Relaxed structures: I41/amd Sn(101) on Fm-3m Ag(100)

4 cells of Sn(101) on 9 of Ag(100), with [1-1-1] along [011]; the film is strained by +0.2% and −3.5% in the plane and +2.1% along its normal. The learned potential PET-MAD placed the film on the substrate, for up to three pairs of terminations. DFT then relaxed up to 6 Å on each side of the interface, with the rest of the substrate held and the rest of the film rigid, and the same atoms of each slab alone.

The interface (Ag54Sn40), relaxed in r2SCAN+rVV10:
94
Lattice="-8.6606 0 0 -2.8869 -8.6606 0 0 0 38.4" pbc="T T F"
Ag -10.107 -7.216 6.901
Ag -7.22 -7.216 6.901
Ag -4.333 -7.216 6.901
Ag -7.22 -4.329 6.901
Ag -4.333 -4.329 6.901
Ag -1.446 -4.329 6.901
Ag -7.22 -1.442 6.901
Ag -4.333 -1.442 6.901
Ag -1.446 -1.442 6.901
Ag -8.662 -5.774 8.909
Ag -5.775 -5.774 8.909
Ag -2.889 -5.774 8.909
Ag -8.662 -2.887 8.909
Ag -5.775 -2.887 8.909
Ag -2.889 -2.887 8.909
Ag -5.775 0 8.909
Ag -2.889 0 8.909
Ag -0.002 0 8.909
Ag -10.103 -7.215 10.955
Ag -7.216 -7.215 10.955
Ag -4.33 -7.215 10.955
Ag -7.216 -4.329 10.955
Ag -4.33 -4.329 10.955
Ag -1.443 -4.329 10.955
Ag -7.216 -1.442 10.955
Ag -4.33 -1.442 10.955
Ag -1.443 -1.442 10.955
Ag -11.541 -8.649 13.011
Ag -8.672 -8.643 13.014
Ag -5.761 -8.643 13.008
Ag -8.663 -5.776 13.016
Ag -5.773 -5.78 13.007
Ag -2.868 -5.794 13.015
Ag -8.656 -2.893 13.005
Ag -5.78 -2.895 13.007
Ag -2.868 -2.893 13.009
Ag -4.313 -4.378 15.014
Ag -4.325 -1.418 14.986
Ag -7.215 -7.187 15.076
Ag -4.304 -7.218 15.114
Ag -10.073 -4.363 15.092
Ag -7.244 -4.332 15.088
Ag -7.243 -1.433 15.075
Ag -1.396 -1.446 15.053
Ag -10.106 -7.223 15.151
Ag -5.716 -2.874 16.941
Ag -2.909 -2.903 16.947
Ag -2.88 -0.043 17.04
Ag -5.705 -0.051 17.104
Ag -8.627 -5.763 17.209
Ag -5.763 -5.709 17.151
Ag -2.9 -5.748 17.218
Ag -8.655 -2.91 17.229
Ag -0.042 -0.049 17.216
Sn -9.931 -7.473 19.196
Sn -5.302 -7.398 19.42
Sn -6.437 -3.417 19.474
Sn -1.965 -3.077 19.492
Sn -4.309 -1.242 19.455
Sn -8.339 -1.348 20.194
Sn -7.676 -5.914 20.307
Sn -3.173 -5.63 20.406
Sn -8.608 -8.624 22.118
Sn -4.443 -8.627 22.135
Sn -9.385 -4.302 22.237
Sn -5.103 -4.192 22.196
Sn -7.256 -2.35 23.042
Sn -10.857 -6.864 23.073
Sn -6.475 -6.711 23.121
Sn -2.879 -2.431 23.107
Sn -8.335 -5.286 24.972
Sn -4.004 -5.286 24.972
Sn -4.726 -0.956 24.972
Sn -0.396 -0.956 24.972
Sn -9.767 -7.766 25.898
Sn -5.437 -7.766 25.898
Sn -6.158 -3.436 25.898
Sn -1.828 -3.436 25.898
Sn -7.206 -6.284 27.788
Sn -2.876 -6.284 27.788
Sn -7.928 -1.953 27.788
Sn -3.597 -1.953 27.788
Sn -9.354 -4.433 28.817
Sn -5.024 -4.433 28.817
Sn -5.746 -0.103 28.817
Sn -1.415 -0.103 28.817
Sn -10.537 -7.158 30.608
Sn -6.207 -7.158 30.608
Sn -6.928 -2.827 30.608
Sn -2.598 -2.827 30.608
Sn -8.333 -5.327 31.574
Sn -4.002 -5.327 31.574
Sn -4.724 -0.997 31.574
Sn -0.394 -0.997 31.574

The strained slab of I41/amd Sn(101) alone (Sn40), relaxed in r2SCAN+rVV10:
40
Lattice="-8.6606 0 0 -2.8869 -8.6606 0 0 0 25.6" pbc="T T F"
Sn -9.651 -7.651 6.683
Sn -5.32 -7.652 6.679
Sn -6.042 -3.321 6.679
Sn -1.713 -3.32 6.678
Sn -7.435 -5.817 7.654
Sn -3.107 -5.816 7.653
Sn -8.158 -1.488 7.654
Sn -3.829 -1.487 7.654
Sn -8.645 -8.576 9.464
Sn -4.315 -8.576 9.461
Sn -9.368 -4.246 9.46
Sn -5.037 -4.245 9.462
Sn -10.792 -6.727 10.472
Sn -6.46 -6.727 10.474
Sn -7.184 -2.397 10.473
Sn -2.852 -2.397 10.473
Sn -8.263 -5.251 12.347
Sn -3.932 -5.251 12.347
Sn -4.654 -0.92 12.347
Sn -0.324 -0.92 12.347
Sn -9.695 -7.731 13.273
Sn -5.365 -7.731 13.273
Sn -6.086 -3.401 13.273
Sn -1.756 -3.401 13.273
Sn -7.134 -6.248 15.164
Sn -2.804 -6.248 15.164
Sn -7.856 -1.918 15.164
Sn -3.525 -1.918 15.164
Sn -9.282 -4.398 16.192
Sn -4.952 -4.398 16.192
Sn -5.674 -0.068 16.192
Sn -1.343 -0.068 16.192
Sn -10.465 -7.122 17.984
Sn -6.135 -7.122 17.984
Sn -6.856 -2.792 17.984
Sn -2.526 -2.792 17.984
Sn -8.261 -5.292 18.949
Sn -3.93 -5.292 18.949
Sn -4.652 -0.962 18.949
Sn -0.322 -0.962 18.949
